Relaxed crystal structures

LiMg4Cd4 (P-3m1), relaxed in r2SCAN:
{"group": "P-3m1", "cell": {"a": 4.875, "c": 9.008}, "sites": [["Li", "1a", 0, 0, 0], ["Cd", "2d", "1/3", "2/3", 0.0975], ["Mg", "2d", "1/3", "2/3", 0.7766], ["Cd", "2c", 0, 0, 0.3324], ["Mg", "2d", "1/3", "2/3", 0.427]]}

Bi2Te (P-3m1), relaxed in r2SCAN:
{"group": "P-3m1", "cell": {"a": 4.479, "c": 18.769}, "sites": [["Te", "1a", 0, 0, 0], ["Bi", "2d", "1/3", "2/3", 0.107], ["Te", "2d", "1/3", "2/3", 0.8031], ["Bi", "2c", 0, 0, 0.3421], ["Bi", "2d", "1/3", "2/3", 0.4291]]}

PdPt2Al6 (P-3m1), relaxed in r2SCAN:
{"group": "P-3m1", "cell": {"a": 4.169, "c": 10.248}, "sites": [["Pd", "1a", 0, 0, 0], ["Pt", "2d", "1/3", "2/3", 0.3322], ["Al", "2c", 0, 0, 0.2512], ["Al", "2d", "1/3", "2/3", 0.084], ["Al", "2d", "1/3", "2/3", 0.5821]]}

PdPt2Al6 (P-3m1), relaxed in PBEsol:
{"group": "P-3m1", "cell": {"a": 4.162, "c": 10.232}, "sites": [["Pd", "1a", 0, 0, 0], ["Pt", "2d", "1/3", "2/3", 0.3323], ["Al", "2c", 0, 0, 0.2506], ["Al", "2d", "1/3", "2/3", 0.0837], ["Al", "2d", "1/3", "2/3", 0.5822]]}

PdPt2Ga6 (P-3m1), relaxed in r2SCAN:
{"group": "P-3m1", "cell": {"a": 4.179, "c": 10.332}, "sites": [["Pd", "1a", 0, 0, 0], ["Pt", "2d", "1/3", "2/3", 0.3319], ["Ga", "2c", 0, 0, 0.2487], ["Ga", "2d", "1/3", "2/3", 0.0834], ["Ga", "2d", "1/3", "2/3", 0.5811]]}

Pt2CuAl6 (P-3m1), relaxed in r2SCAN:
{"group": "P-3m1", "cell": {"a": 4.121, "c": 10.223}, "sites": [["Cu", "1a", 0, 0, 0], ["Pt", "2d", "1/3", "2/3", 0.3292], ["Al", "2c", 0, 0, 0.2441], ["Al", "2d", "1/3", "2/3", 0.0783], ["Al", "2d", "1/3", "2/3", 0.5798]]}

NiPt2Al6 (P-3m1), relaxed in PBEsol:
{"group": "P-3m1", "cell": {"a": 4.101, "c": 10.111}, "sites": [["Ni", "1a", 0, 0, 0], ["Pt", "2d", "1/3", "2/3", 0.3292], ["Al", "2c", 0, 0, 0.2371], ["Al", "2d", "1/3", "2/3", 0.0723], ["Al", "2d", "1/3", "2/3", 0.5822]]}

Co2NiSi6 (P-3m1), relaxed in r2SCAN:
{"group": "P-3m1", "cell": {"a": 3.76, "c": 9.263}, "sites": [["Ni", "1a", 0, 0, 0], ["Co", "2d", "1/3", "2/3", 0.3322], ["Si", "2c", 0, 0, 0.2546], ["Si", "2d", "1/3", "2/3", 0.0877], ["Si", "2d", "1/3", "2/3", 0.5811]]}

Pd2PtAl6 (P4/mmm), relaxed in r2SCAN:
{"group": "P4/mmm", "cell": {"a": 4.154, "c": 8.955}, "sites": [["Pd", "2g", 0, 0, 0.3367], ["Pt", "1c", 0.5, 0.5, 0], ["Al", "2e", 0, 0.5, 0.5], ["Al", "4i", 0, 0.5, 0.1658]]}

Pd2PtGe6 (P4/mbm), no spin, relaxed in r2SCAN:
{"group": "P4/mbm", "cell": {"a": 5.971, "c": 8.886}, "sites": [["Pd", "4e", 0, 0, 0.1551], ["Pt", "2c", 0, 0.5, 0.5], ["Ge", "4g", 0.1498, 0.6498, 0], ["Ge", "8k", 0.2473, 0.7473, 0.3273]]}
